Relaxed point defects in Ge4SeS3 (P-1)

Each is one defect in a periodic cell, named by the atoms that it adds and removes. Nearby atoms may have rearranged, and its site needn't be the most stable one. Unless it was free, the lattice is the bulk crystal's, which may come from another functional.

Ir in place of one Ge atom (Ge31IrS24Se8, charge +1), loosely relaxed in r2SCAN+rVV10:
64
Lattice="-11.5448 -0.063 -0.0002 -3.5137 2.8246 -10.6598 -3.4232 -11.3331 -0.0014" pbc="T T T"
Ir -7.022 -7.251 -10.269
Ge -7.995 -1.775 -9.457
Ge -12.483 -7.475 -9.412
Ge -16.093 -4.642 -9.445
Ge -10.268 -4.624 -9.35
Ge -13.71 -1.904 -9.405
Ge -5.666 1.097 -9.448
S -9.183 -7.807 -9.309
S -6.939 -5.023 -9.316
Ge -11.298 0.925 -9.317
S -14.812 -7.964 -9.138
S -4.566 -2.194 -9.088
S -13.71 0.483 -9.133
S -8.023 0.63 -9.083
S -12.636 -5.076 -9.028
S -10.363 -2.203 -9.045
Se -6.337 -7.807 -7.84
S -15.568 -5.099 -7.105
S -5.13 0.658 -7.117
S -9.716 -5.086 -7.026
Se -7.447 -2.274 -6.992
Se -11.981 -7.9 -6.934
Ge -15.548 -7.512 -6.917
Ge -7.327 -4.832 -6.859
Se -13.259 -2.234 -6.895
S -10.857 0.578 -6.942
Ge -2.777 1.166 -6.92
Ge -9.45 -7.475 -6.844
Ge -13.197 -4.775 -6.677
Ge -10.746 -1.836 -6.676
Ge -4.972 -1.758 -6.738
Ge -8.462 0.917 -6.707
Ge -5.343 -3.871 -3.957
Ge -8.829 -1.155 -4
Ge -13.507 -6.801 -3.868
Ge -7.765 -6.786 -3.887
Ge -11.139 -3.781 -3.853
Ge -3.081 -1.033 -3.914
Ge -15.676 -9.552 -3.821
Ge -10.019 -9.516 -3.843
Se -5.249 -6.407 -3.673
Se -6.352 -0.707 -3.699
Se -11.035 -6.316 -3.62
S -8.747 -3.533 -3.62
S -2.968 -3.441 -3.628
S -7.65 -9.166 -3.517
Se -12.13 -0.686 -3.455
S -13.382 -9.184 -3.331
S -13.915 -6.268 -1.552
S -5.84 -3.555 -1.594
S -9.18 -0.786 -1.557
S -3.529 -0.697 -1.555
S -8.175 -6.381 -1.535
S -10.592 -9.234 -1.428
S -4.679 -9.139 -1.438
S -11.622 -3.375 -1.431
Ge -8.228 -3.972 -1.254
Ge -2.49 -3.785 -1.245
Ge -5.888 -1.16 -1.198
Ge -12.908 -9.839 -1.052
Ge -7.127 -9.64 -1.131
Ge -10.568 -6.79 -1.124
Ge -4.731 -6.645 -1.13
Ge -11.467 -0.994 -1.021

Ir in place of one Ge atom (Ge31IrS24Se8, charge -1), loosely relaxed in r2SCAN+rVV10:
64
Lattice="-11.5448 -0.063 -0.0002 -3.5137 2.8246 -10.6598 -3.4232 -11.3331 -0.0014" pbc="T T T"
Ir -7.113 -7.288 -10.273
Ge -16.081 -4.632 -9.489
Ge -13.765 -1.913 -9.44
Ge -8.043 -1.793 -9.428
Ge -5.821 1.162 -9.404
Ge -12.411 -7.574 -9.344
S -6.941 -5.038 -9.328
Ge -10.226 -4.695 -9.333
Ge -11.377 0.9 -9.339
S -14.862 -8.012 -9.137
S -9.483 -7.84 -9.121
S -4.613 -2.182 -9.086
S -13.791 0.461 -9.132
S -12.589 -5.154 -9.034
S -10.39 -2.265 -9.031
S -8.156 0.592 -9.015
Se -6.451 -7.837 -7.846
S -15.56 -5.158 -7.129
S -5.202 0.63 -7.087
S -9.724 -5.116 -6.999
Se -7.484 -2.307 -6.972
Ge -15.626 -7.568 -6.931
Ge -7.326 -4.877 -6.886
Se -13.302 -2.294 -6.92
S -10.977 0.514 -6.944
Ge -2.85 1.148 -6.912
Se -12.178 -7.935 -6.82
Ge -9.608 -7.537 -6.749
Ge -13.204 -4.833 -6.692
Ge -10.808 -1.889 -6.674
Ge -5.02 -1.77 -6.729
Ge -8.608 0.88 -6.636
Ge -7.621 -6.73 -3.966
Ge -5.324 -3.824 -3.953
Ge -9.839 -9.462 -3.939
Ge -13.444 -6.847 -3.871
Ge -8.901 -1.065 -3.896
Ge -3.086 -0.982 -3.9
Ge -15.566 -9.493 -3.82
Ge -11.163 -3.795 -3.812
Se -6.377 -0.699 -3.765
S -7.405 -9.126 -3.725
Se -5.133 -6.348 -3.699
Se -10.968 -6.324 -3.629
S -8.783 -3.49 -3.638
S -2.977 -3.385 -3.618
Se -12.141 -0.652 -3.458
S -13.297 -9.16 -3.322
S -10.098 -9.271 -1.615
S -8.033 -6.339 -1.608
S -5.872 -3.49 -1.604
S -3.601 -0.592 -1.574
S -13.862 -6.251 -1.53
S -9.182 -0.796 -1.495
S -4.676 -9.12 -1.443
S -11.671 -3.342 -1.404
Ge -7.261 -9.499 -1.315
Ge -8.237 -3.943 -1.299
Ge -5.959 -1.069 -1.27
Ge -10.362 -6.969 -1.194
Ge -2.506 -3.786 -1.224
Ge -4.672 -6.662 -1.131
Ge -11.454 -0.906 -1.027
Ge -12.973 -9.757 -0.654

Ir in place of one Ge atom (Ge31IrS24Se8, atomic moments summing to 0.8 μB), loosely relaxed in r2SCAN+rVV10:
64
Lattice="-11.5448 -0.063 -0.0002 -3.5137 2.8246 -10.6598 -3.4232 -11.3331 -0.0014" pbc="T T T"
Ir -7.113 -7.269 -10.243
Ge -16.108 -4.655 -9.495
Ge -12.463 -7.523 -9.387
Ge -13.725 -1.919 -9.425
Ge -8.027 -1.788 -9.437
Ge -5.756 1.122 -9.43
S -6.952 -5.033 -9.32
Ge -10.247 -4.671 -9.335
Ge -11.344 0.903 -9.334
S -14.844 -7.987 -9.157
S -9.348 -7.846 -9.212
S -4.581 -2.214 -9.105
S -13.754 0.466 -9.131
S -12.614 -5.113 -9.028
S -10.38 -2.244 -9.033
S -8.101 0.606 -9.049
Se -6.401 -7.831 -7.842
S -15.566 -5.133 -7.15
S -5.162 0.623 -7.111
S -9.716 -5.117 -7.011
Se -7.467 -2.298 -6.982
Se -12.089 -7.922 -6.879
Ge -15.59 -7.541 -6.939
Ge -7.322 -4.861 -6.87
Se -13.284 -2.268 -6.906
S -10.923 0.545 -6.947
Ge -2.815 1.149 -6.911
Ge -9.535 -7.527 -6.8
Ge -13.207 -4.808 -6.686
Ge -10.782 -1.862 -6.67
Ge -4.995 -1.782 -6.746
Ge -8.54 0.894 -6.673
Ge -5.341 -3.842 -3.959
Ge -9.929 -9.466 -3.869
Ge -7.685 -6.752 -3.935
Ge -8.879 -1.094 -3.935
Ge -3.093 -1.003 -3.916
Ge -15.622 -9.518 -3.792
Ge -13.474 -6.834 -3.849
Ge -11.161 -3.783 -3.825
Se -5.185 -6.373 -3.69
Se -6.375 -0.69 -3.739
S -7.509 -9.143 -3.641
Se -11.003 -6.311 -3.613
S -8.775 -3.498 -3.62
S -2.981 -3.409 -3.629
Se -12.147 -0.661 -3.448
S -13.347 -9.171 -3.256
S -8.087 -6.362 -1.579
S -5.857 -3.515 -1.604
S -3.578 -0.641 -1.575
S -10.317 -9.243 -1.525
S -13.904 -6.244 -1.538
S -9.196 -0.781 -1.513
S -4.707 -9.129 -1.422
S -11.655 -3.346 -1.415
Ge -8.228 -3.962 -1.276
Ge -7.202 -9.562 -1.249
Ge -10.442 -6.898 -1.154
Ge -2.509 -3.77 -1.239
Ge -5.938 -1.104 -1.249
Ge -4.717 -6.639 -1.131
Ge -11.482 -0.941 -1.009
Ge -12.957 -9.805 -0.821

Ir in place of one Ge atom (Ge31IrS24Se8, charge +3), loosely relaxed in r2SCAN+rVV10:
64
Lattice="-11.5448 -0.063 -0.0002 -3.5137 2.8246 -10.6598 -3.4232 -11.3331 -0.0014" pbc="T T T"
Ge -12.766 -7.182 -9.765
Ge -13.994 -1.732 -9.648
Ge -10.243 -4.569 -9.466
Ge -7.945 -1.815 -9.494
Ge -15.951 -4.781 -9.326
Ge -5.521 0.879 -9.327
Ge -11.544 1.159 -9.313
S -8.688 -8.05 -9.135
S -6.68 -5.478 -9.122
S -12.631 -4.909 -9.078
S -4.676 -2.285 -9.099
S -10.309 -2.181 -9.094
S -7.936 0.579 -9.1
Ir -6.319 -7.842 -9.014
S -15.382 -7.82 -8.897
S -13.94 1.03 -8.903
Se -11.987 -7.843 -7.261
S -9.627 -5.184 -7.116
Se -13.315 -2.049 -7.089
Se -7.48 -2.36 -7.004
S -10.887 0.661 -7.026
Ge -9.531 -7.535 -6.917
S -15.49 -5.026 -6.902
S -5.181 0.507 -6.916
Ge -7.299 -4.861 -6.847
Ge -8.504 1.008 -6.787
Se -6.359 -7.839 -6.66
Ge -13.132 -4.561 -6.66
Ge -5.01 -1.908 -6.685
Ge -10.802 -1.74 -6.748
Ge -2.867 0.901 -6.473
Ge -15.393 -7.358 -6.397
Ge -15.689 -9.593 -4.004
Ge -11.093 -3.862 -3.951
Ge -5.339 -3.829 -4.003
Ge -8.845 -1.12 -3.999
Ge -3.056 -1.104 -3.997
Ge -9.957 -9.521 -3.938
Ge -13.468 -6.804 -3.939
Ge -7.79 -6.724 -3.879
Se -12.109 -0.77 -3.765
S -13.323 -9.183 -3.679
Se -10.989 -6.382 -3.719
Se -5.249 -6.351 -3.727
S -8.734 -3.515 -3.692
S -2.948 -3.491 -3.718
Se -6.373 -0.692 -3.689
S -7.618 -9.139 -3.558
S -4.677 -9.213 -1.64
S -13.888 -6.416 -1.613
S -11.607 -3.513 -1.567
S -5.836 -3.541 -1.62
S -9.276 -0.689 -1.649
S -3.482 -0.718 -1.63
S -10.526 -9.136 -1.528
S -8.161 -6.334 -1.543
Ge -7.011 -9.678 -1.275
Ge -12.917 -9.625 -1.32
Ge -8.228 -3.881 -1.304
Ge -2.471 -3.904 -1.325
Ge -11.659 -1.093 -1.27
Ge -4.715 -6.819 -1.247
Ge -10.534 -6.725 -1.207
Ge -5.861 -1.16 -1.201

Ir in place of one Ge atom (Ge31IrS24Se8, charge -3), loosely relaxed in r2SCAN+rVV10:
64
Lattice="-11.5448 -0.063 -0.0002 -3.5137 2.8246 -10.6598 -3.4232 -11.3331 -0.0014" pbc="T T T"
Ir -7.081 -7.19 -10.267
Ge -16.179 -4.538 -9.497
Ge -13.755 -1.87 -9.485
Ge -12.358 -7.538 -9.369
Ge -7.969 -1.791 -9.371
Ge -11.356 0.952 -9.388
Ge -5.843 1.21 -9.423
Ge -10.182 -4.664 -9.321
S -6.969 -4.761 -9.152
S -14.839 -7.974 -9.142
S -9.477 -7.77 -9.106
S -4.587 -2.073 -9.079
S -13.769 0.509 -9.128
S -12.556 -5.131 -9.039
S -10.326 -2.251 -9.004
S -8.17 0.64 -9.001
Se -6.438 -7.737 -7.841
S -15.541 -5.112 -7.144
S -5.163 0.713 -7.081
S -9.7 -5.058 -6.978
S -10.971 0.539 -6.959
Ge -15.613 -7.516 -6.942
Se -13.292 -2.258 -6.945
Se -7.493 -2.123 -6.87
Ge -2.826 1.241 -6.898
Se -12.164 -7.892 -6.849
Ge -7.302 -4.698 -6.795
Ge -9.591 -7.481 -6.73
Ge -13.193 -4.796 -6.705
Ge -4.999 -1.666 -6.699
Ge -10.81 -1.847 -6.636
Ge -8.611 0.918 -6.622
Ge -9.828 -9.51 -3.975
Ge -13.421 -7.001 -3.955
Ge -7.637 -6.711 -3.979
Ge -15.581 -9.629 -3.854
Ge -5.282 -3.788 -3.93
Ge -3.005 -1.019 -3.902
S -7.392 -9.105 -3.772
Se -10.912 -6.574 -3.803
Se -5.142 -6.335 -3.759
Ge -11.145 -4.001 -3.845
Ge -8.979 -1.057 -3.765
Se -6.397 -0.738 -3.777
S -8.77 -3.522 -3.652
S -2.932 -3.423 -3.607
S -13.29 -9.292 -3.433
Se -12.13 -0.746 -3.411
S -10.04 -9.311 -1.652
S -13.888 -6.422 -1.584
S -8.074 -6.333 -1.623
S -11.512 -3.904 -1.555
S -5.869 -3.488 -1.599
S -3.625 -0.573 -1.581
S -4.656 -9.124 -1.46
S -9.201 -0.825 -1.405
Ge -7.275 -9.497 -1.35
Ge -10.415 -6.993 -1.307
Ge -8.261 -3.92 -1.329
Ge -5.999 -1.052 -1.298
Ge -4.691 -6.706 -1.234
Ge -2.28 -3.958 -1.246
Ge -12.985 -9.78 -0.655
Ge -11.613 -0.92 -0.607

Ir in place of one Ge atom (Ge31IrS24Se8, charge -2, atomic moments summing to 0.7 μB), loosely relaxed in r2SCAN+rVV10:
64
Lattice="-11.5448 -0.063 -0.0002 -3.5137 2.8246 -10.6598 -3.4232 -11.3331 -0.0014" pbc="T T T"
Ir -7.09 -7.19 -10.229
Ge -16.115 -4.577 -9.475
Ge -13.762 -1.882 -9.502
Ge -12.387 -7.538 -9.364
Ge -7.989 -1.79 -9.418
Ge -11.362 0.947 -9.384
Ge -5.815 1.204 -9.44
Ge -10.196 -4.672 -9.335
S -6.934 -4.878 -9.227
S -13.784 0.504 -9.154
S -14.851 -7.973 -9.138
S -9.462 -7.794 -9.121
S -4.596 -2.123 -9.082
S -12.566 -5.132 -9.036
S -10.346 -2.253 -9.026
S -8.136 0.615 -9.028
Se -6.436 -7.773 -7.819
S -15.537 -5.125 -7.121
S -5.173 0.68 -7.107
S -9.702 -5.085 -6.995
Se -13.285 -2.26 -6.953
S -10.962 0.537 -6.973
Ge -15.605 -7.531 -6.923
Se -7.474 -2.209 -6.927
Ge -2.832 1.196 -6.914
Se -12.162 -7.91 -6.846
Ge -7.305 -4.779 -6.832
Ge -9.591 -7.505 -6.743
Ge -13.182 -4.794 -6.697
Ge -10.799 -1.859 -6.67
Ge -4.998 -1.707 -6.713
Ge -8.598 0.903 -6.645
Ge -9.845 -9.49 -3.956
Ge -7.633 -6.721 -3.983
Ge -13.431 -6.951 -3.927
Ge -5.299 -3.806 -3.944
Ge -3.021 -1.012 -3.882
Ge -15.573 -9.602 -3.804
S -7.409 -9.117 -3.754
Ge -11.165 -3.929 -3.818
Ge -8.959 -1.058 -3.825
Se -6.401 -0.719 -3.773
Se -10.934 -6.489 -3.748
Se -5.139 -6.347 -3.743
S -8.783 -3.505 -3.648
S -2.952 -3.415 -3.607
S -13.29 -9.249 -3.379
Se -12.129 -0.727 -3.341
S -10.063 -9.286 -1.628
S -13.878 -6.374 -1.571
S -8.057 -6.332 -1.627
S -5.873 -3.489 -1.607
S -3.632 -0.579 -1.574
S -11.576 -3.712 -1.496
S -4.669 -9.116 -1.431
S -9.181 -0.799 -1.431
Ge -7.296 -9.496 -1.334
Ge -10.395 -6.971 -1.274
Ge -8.252 -3.929 -1.326
Ge -5.991 -1.063 -1.29
Ge -4.687 -6.686 -1.207
Ge -2.359 -3.915 -1.237
Ge -11.476 -0.891 -0.731
Ge -12.974 -9.738 -0.632

Ir in place of one Ge atom (Ge31IrS24Se8, charge +2, atomic moments summing to 0.7 μB), loosely relaxed in r2SCAN+rVV10:
64
Lattice="-11.5448 -0.063 -0.0002 -3.5137 2.8246 -10.6598 -3.4232 -11.3331 -0.0014" pbc="T T T"
Ge -12.763 -7.201 -9.723
Ge -13.991 -1.728 -9.645
Ge -7.954 -1.803 -9.485
Ge -10.233 -4.58 -9.439
Ge -15.97 -4.781 -9.337
Ge -5.529 0.905 -9.33
Ge -11.556 1.157 -9.334
S -8.709 -8.032 -9.12
S -6.694 -5.47 -9.109
S -12.64 -4.909 -9.091
S -4.674 -2.28 -9.101
S -10.322 -2.184 -9.097
S -7.946 0.593 -9.1
Ir -6.336 -7.836 -9.04
S -15.39 -7.825 -8.923
S -13.945 1.03 -8.916
Se -12.037 -7.828 -7.235
S -9.651 -5.16 -7.098
Se -13.322 -2.057 -7.101
Se -7.482 -2.337 -7.006
S -10.905 0.66 -7.038
Ge -9.554 -7.526 -6.872
S -15.487 -5.042 -6.929
S -5.159 0.513 -6.931
Ge -7.306 -4.848 -6.809
Ge -10.813 -1.74 -6.753
Ge -8.525 1.015 -6.788
Se -6.321 -7.855 -6.676
Ge -13.137 -4.579 -6.681
Ge -5.007 -1.898 -6.69
Ge -2.84 0.896 -6.48
Ge -15.357 -7.395 -6.435
Ge -15.693 -9.589 -4.007
Ge -11.085 -3.856 -3.951
Ge -5.329 -3.839 -3.997
Ge -8.84 -1.117 -4.001
Ge -3.065 -1.116 -3.991
Ge -9.958 -9.515 -3.935
Ge -13.467 -6.79 -3.937
Ge -7.77 -6.729 -3.89
Se -12.113 -0.77 -3.764
S -13.329 -9.185 -3.684
Se -10.978 -6.378 -3.713
Se -5.233 -6.361 -3.72
S -8.722 -3.513 -3.683
S -2.943 -3.509 -3.698
Se -6.364 -0.689 -3.7
S -7.613 -9.148 -3.574
S -4.675 -9.217 -1.641
S -13.882 -6.424 -1.595
S -11.608 -3.509 -1.564
S -5.826 -3.539 -1.614
S -9.275 -0.692 -1.646
S -3.479 -0.717 -1.619
S -10.519 -9.139 -1.53
S -8.141 -6.338 -1.548
Ge -7.013 -9.674 -1.279
Ge -12.912 -9.621 -1.329
Ge -8.216 -3.889 -1.305
Ge -2.467 -3.915 -1.31
Ge -11.659 -1.091 -1.272
Ge -4.708 -6.826 -1.236
Ge -10.519 -6.727 -1.212
Ge -5.859 -1.153 -1.213

Ir in place of one Ge atom (Ge31IrS24Se8, charge +1), loosely relaxed in HSE06:
64
Lattice="-11.5448 -0.063 -0.0002 -3.5137 2.8246 -10.6598 -3.4232 -11.3331 -0.0014" pbc="T T T"
Ir -7.014 -7.255 -10.273
Ge -16.102 -4.647 -9.454
Ge -5.67 1.11 -9.46
Ge -12.485 -7.475 -9.403
Ge -10.273 -4.619 -9.358
Ge -13.713 -1.903 -9.399
Ge -7.998 -1.766 -9.432
S -9.157 -7.796 -9.338
S -6.943 -5.051 -9.34
Ge -11.302 0.925 -9.324
S -14.809 -7.973 -9.14
S -4.569 -2.199 -9.086
S -13.707 0.481 -9.143
S -8.03 0.639 -9.09
S -12.637 -5.074 -9.031
S -10.364 -2.204 -9.047
Se -6.339 -7.809 -7.892
S -15.576 -5.103 -7.13
S -9.704 -5.088 -7.061
S -5.132 0.671 -7.145
Se -11.962 -7.896 -6.96
Se -7.45 -2.28 -6.994
S -10.854 0.571 -6.965
Ge -15.57 -7.514 -6.94
Ge -9.433 -7.472 -6.886
Ge -7.315 -4.845 -6.899
Se -13.265 -2.23 -6.906
Ge -2.782 1.179 -6.95
Ge -13.21 -4.769 -6.697
Ge -10.75 -1.832 -6.69
Ge -4.977 -1.738 -6.75
Ge -8.467 0.917 -6.728
Ge -8.818 -1.167 -3.998
Ge -7.759 -6.794 -3.857
Ge -5.334 -3.881 -3.938
Ge -3.084 -1.046 -3.897
Ge -15.677 -9.545 -3.806
Ge -10.025 -9.522 -3.808
Ge -13.499 -6.798 -3.848
Ge -11.139 -3.769 -3.823
Se -6.345 -0.712 -3.682
Se -5.242 -6.417 -3.648
Se -11.029 -6.307 -3.601
S -8.75 -3.535 -3.592
S -2.967 -3.446 -3.609
S -7.662 -9.169 -3.473
Se -12.133 -0.678 -3.423
S -13.392 -9.182 -3.297
S -5.832 -3.566 -1.588
S -9.178 -0.787 -1.562
S -8.181 -6.378 -1.526
S -13.909 -6.253 -1.547
S -3.535 -0.706 -1.547
S -10.62 -9.236 -1.402
S -4.676 -9.137 -1.441
S -11.63 -3.342 -1.41
Ge -8.218 -3.976 -1.244
Ge -2.5 -3.777 -1.234
Ge -5.888 -1.173 -1.196
Ge -12.908 -9.852 -1.061
Ge -7.116 -9.654 -1.112
Ge -10.571 -6.789 -1.127
Ge -4.719 -6.643 -1.124
Ge -11.457 -0.987 -1.032

Ir in place of one Ge atom (Ge31IrS24Se8, atomic moments summing to 0.8 μB), loosely relaxed in HSE06:
64
Lattice="-11.5448 -0.063 -0.0002 -3.5137 2.8246 -10.6598 -3.4232 -11.3331 -0.0014" pbc="T T T"
Ir -7.122 -7.269 -10.248
Ge -16.118 -4.654 -9.499
Ge -12.465 -7.518 -9.389
Ge -13.732 -1.923 -9.419
Ge -8.025 -1.777 -9.417
Ge -5.761 1.128 -9.436
S -6.96 -5.056 -9.34
Ge -10.254 -4.662 -9.344
Ge -11.346 0.907 -9.343
S -14.84 -7.991 -9.164
S -9.343 -7.841 -9.23
S -4.588 -2.219 -9.097
S -13.746 0.46 -9.135
S -8.107 0.614 -9.051
S -12.617 -5.108 -9.032
S -10.377 -2.242 -9.034
Se -6.406 -7.833 -7.886
S -15.58 -5.132 -7.17
S -5.163 0.635 -7.132
Ge -15.61 -7.54 -6.966
S -9.715 -5.118 -7.042
Se -7.47 -2.306 -6.989
S -10.92 0.544 -6.971
Se -12.086 -7.917 -6.904
Ge -7.326 -4.876 -6.905
Se -13.288 -2.266 -6.917
Ge -2.817 1.16 -6.936
Ge -9.54 -7.522 -6.832
Ge -5.001 -1.765 -6.752
Ge -13.222 -4.806 -6.705
Ge -10.785 -1.853 -6.686
Ge -8.545 0.897 -6.69
Ge -7.677 -6.767 -3.909
Ge -5.331 -3.85 -3.945
Ge -8.865 -1.102 -3.93
Ge -3.09 -1.016 -3.902
Ge -15.624 -9.51 -3.785
Ge -9.919 -9.469 -3.844
Ge -13.467 -6.839 -3.831
Ge -11.16 -3.771 -3.798
Se -5.179 -6.379 -3.665
Se -6.365 -0.692 -3.722
S -7.51 -9.151 -3.601
Se -10.999 -6.306 -3.597
S -8.778 -3.495 -3.588
S -2.976 -3.412 -3.611
Se -12.143 -0.652 -3.418
S -13.354 -9.174 -3.222
S -8.085 -6.363 -1.573
S -5.846 -3.522 -1.601
S -3.58 -0.65 -1.57
S -10.319 -9.247 -1.508
S -13.904 -6.235 -1.533
S -9.194 -0.781 -1.513
S -4.711 -9.127 -1.433
S -11.661 -3.315 -1.396
Ge -8.214 -3.968 -1.266
Ge -7.189 -9.577 -1.229
Ge -10.437 -6.9 -1.159
Ge -2.516 -3.764 -1.231
Ge -5.932 -1.115 -1.243
Ge -4.711 -6.64 -1.124
Ge -11.475 -0.94 -1.016
Ge -12.945 -9.817 -0.836

Ir in place of one Ge atom (Ge31IrS24Se8, charge -1), loosely relaxed in HSE06:
64
Lattice="-11.5448 -0.063 -0.0002 -3.5137 2.8246 -10.6598 -3.4232 -11.3331 -0.0014" pbc="T T T"
Ir -7.121 -7.288 -10.274
Ge -16.097 -4.627 -9.485
Ge -13.769 -1.919 -9.429
Ge -8.042 -1.78 -9.41
Ge -5.828 1.167 -9.406
Ge -12.422 -7.569 -9.348
S -6.949 -5.065 -9.348
Ge -10.234 -4.693 -9.34
Ge -11.383 0.902 -9.347
S -14.858 -8.014 -9.14
S -9.484 -7.838 -9.131
S -4.618 -2.186 -9.075
S -13.785 0.453 -9.131
S -12.593 -5.15 -9.035
S -10.385 -2.267 -9.029
S -8.165 0.604 -9.014
Se -6.453 -7.842 -7.894
S -15.573 -5.156 -7.145
S -5.204 0.643 -7.103
Ge -15.647 -7.565 -6.952
S -9.721 -5.12 -7.028
Se -7.487 -2.32 -6.983
S -10.974 0.514 -6.968
Ge -7.329 -4.897 -6.922
Se -13.303 -2.291 -6.93
Ge -2.855 1.163 -6.93
Se -12.179 -7.93 -6.843
Ge -9.616 -7.534 -6.773
Ge -13.217 -4.83 -6.709
Ge -10.808 -1.879 -6.685
Ge -5.03 -1.751 -6.73
Ge -8.614 0.885 -6.648
Ge -9.821 -9.463 -3.915
Ge -13.435 -6.855 -3.862
Ge -7.613 -6.742 -3.946
Ge -5.316 -3.831 -3.943
Ge -8.892 -1.072 -3.884
Ge -3.087 -0.987 -3.887
Ge -15.576 -9.481 -3.815
Ge -11.161 -3.788 -3.785
Se -6.37 -0.701 -3.753
S -7.398 -9.132 -3.696
Se -5.126 -6.354 -3.68
Se -10.959 -6.324 -3.619
S -8.785 -3.487 -3.604
S -2.976 -3.382 -3.6
Se -12.136 -0.639 -3.429
S -13.313 -9.164 -3.304
S -10.073 -9.276 -1.6
S -8.026 -6.344 -1.606
S -5.86 -3.494 -1.606
S -3.609 -0.596 -1.571
S -4.68 -9.12 -1.454
S -13.861 -6.242 -1.534
S -9.185 -0.802 -1.488
S -11.676 -3.305 -1.39
Ge -7.246 -9.509 -1.3
Ge -8.222 -3.953 -1.288
Ge -5.958 -1.078 -1.27
Ge -10.35 -6.974 -1.2
Ge -2.511 -3.78 -1.219
Ge -4.665 -6.668 -1.129
Ge -11.45 -0.902 -1.032
Ge -12.961 -9.768 -0.66

Ir in place of one Ge atom (Ge31IrS24Se8, charge -2, atomic moments summing to 0.7 μB), loosely relaxed in HSE06:
64
Lattice="-11.5448 -0.063 -0.0002 -3.5137 2.8246 -10.6598 -3.4232 -11.3331 -0.0014" pbc="T T T"
Ir -7.103 -7.177 -10.225
Ge -16.136 -4.568 -9.466
Ge -13.773 -1.889 -9.486
Ge -12.402 -7.534 -9.366
Ge -7.991 -1.783 -9.4
Ge -11.368 0.948 -9.39
Ge -5.823 1.208 -9.437
Ge -10.202 -4.671 -9.339
S -6.95 -4.892 -9.242
S -13.78 0.495 -9.157
S -14.845 -7.972 -9.143
S -9.464 -7.79 -9.124
S -4.606 -2.124 -9.068
S -12.567 -5.127 -9.032
S -10.346 -2.257 -9.024
S -8.143 0.623 -9.022
Se -6.437 -7.772 -7.863
S -15.551 -5.119 -7.134
S -5.181 0.695 -7.117
S -9.701 -5.084 -7.016
Se -13.289 -2.258 -6.96
S -10.964 0.535 -6.995
Se -12.163 -7.908 -6.865
Ge -15.623 -7.524 -6.943
Ge -7.311 -4.787 -6.856
Se -7.479 -2.216 -6.934
Ge -2.839 1.211 -6.939
Ge -9.601 -7.496 -6.761
Ge -13.194 -4.792 -6.705
Ge -10.801 -1.852 -6.682
Ge -5.01 -1.688 -6.711
Ge -8.608 0.904 -6.653
Ge -7.628 -6.731 -3.965
Ge -9.825 -9.493 -3.939
Ge -13.419 -6.963 -3.922
Ge -5.292 -3.812 -3.939
Ge -3.017 -1.017 -3.866
Ge -15.577 -9.593 -3.801
Ge -11.162 -3.934 -3.805
Ge -8.954 -1.068 -3.808
Se -6.399 -0.727 -3.765
S -7.401 -9.119 -3.731
Se -10.918 -6.493 -3.746
Se -5.135 -6.35 -3.723
S -8.786 -3.502 -3.624
S -2.949 -3.415 -3.587
S -13.297 -9.258 -3.368
Se -12.122 -0.717 -3.31
S -10.039 -9.298 -1.617
S -13.865 -6.381 -1.577
S -8.05 -6.337 -1.627
S -5.872 -3.494 -1.613
S -3.635 -0.577 -1.569
S -11.571 -3.707 -1.493
S -4.668 -9.106 -1.448
S -9.178 -0.799 -1.418
Ge -7.282 -9.496 -1.325
Ge -10.381 -6.981 -1.285
Ge -8.246 -3.94 -1.321
Ge -5.981 -1.072 -1.293
Ge -4.672 -6.685 -1.202
Ge -2.35 -3.925 -1.238
Ge -11.46 -0.871 -0.75
Ge -12.968 -9.746 -0.641

Ir in place of one Ge atom (Ge31IrS24Se8, charge -3), relaxed in HSE06:
64
Lattice="-11.5448 -0.063 -0.0002 -3.5137 2.8246 -10.6598 -3.4232 -11.3331 -0.0014" pbc="T T T"
Ir -7.091 -7.173 -10.259
Ge -16.196 -4.529 -9.485
Ge -13.767 -1.869 -9.467
Ge -12.375 -7.535 -9.366
Ge -7.979 -1.781 -9.361
Ge -11.36 0.954 -9.388
Ge -5.856 1.221 -9.419
Ge -10.183 -4.663 -9.325
S -6.984 -4.762 -9.162
S -14.833 -7.974 -9.143
S -9.476 -7.762 -9.114
S -4.598 -2.073 -9.063
S -13.766 0.511 -9.123
S -12.55 -5.126 -9.032
S -10.332 -2.256 -8.995
S -8.179 0.648 -8.99
Se -6.434 -7.737 -7.884
S -15.549 -5.11 -7.155
S -5.171 0.731 -7.091
Ge -15.626 -7.512 -6.956
S -9.7 -5.058 -6.995
S -10.973 0.542 -6.974
Se -12.164 -7.885 -6.86
Se -13.293 -2.258 -6.95
Se -7.498 -2.123 -6.879
Ge -2.833 1.261 -6.912
Ge -9.598 -7.474 -6.751
Ge -7.312 -4.696 -6.812
Ge -13.2 -4.794 -6.712
Ge -5.01 -1.645 -6.697
Ge -10.811 -1.837 -6.64
Ge -8.621 0.923 -6.622
Ge -9.808 -9.515 -3.958
Ge -13.41 -7.012 -3.952
Ge -7.634 -6.723 -3.964
Ge -15.584 -9.62 -3.852
Ge -5.282 -3.797 -3.927
Ge -3.003 -1.022 -3.895
S -7.383 -9.11 -3.753
Se -10.896 -6.584 -3.808
Ge -11.136 -4.016 -3.841
Se -6.397 -0.745 -3.77
Se -5.141 -6.34 -3.739
Ge -8.975 -1.065 -3.743
S -8.771 -3.518 -3.635
S -2.935 -3.422 -3.589
S -13.295 -9.302 -3.425
Se -12.125 -0.735 -3.405
S -10.015 -9.319 -1.641
S -13.878 -6.433 -1.594
S -8.064 -6.339 -1.627
S -11.501 -3.92 -1.557
S -5.878 -3.487 -1.608
S -3.63 -0.572 -1.582
S -4.655 -9.123 -1.475
S -9.199 -0.826 -1.388
Ge -7.263 -9.499 -1.342
Ge -10.4 -6.999 -1.32
Ge -2.268 -3.973 -1.255
Ge -8.26 -3.936 -1.329
Ge -5.992 -1.057 -1.302
Ge -4.678 -6.714 -1.228
Ge -12.984 -9.794 -0.661
Ge -11.595 -0.906 -0.619
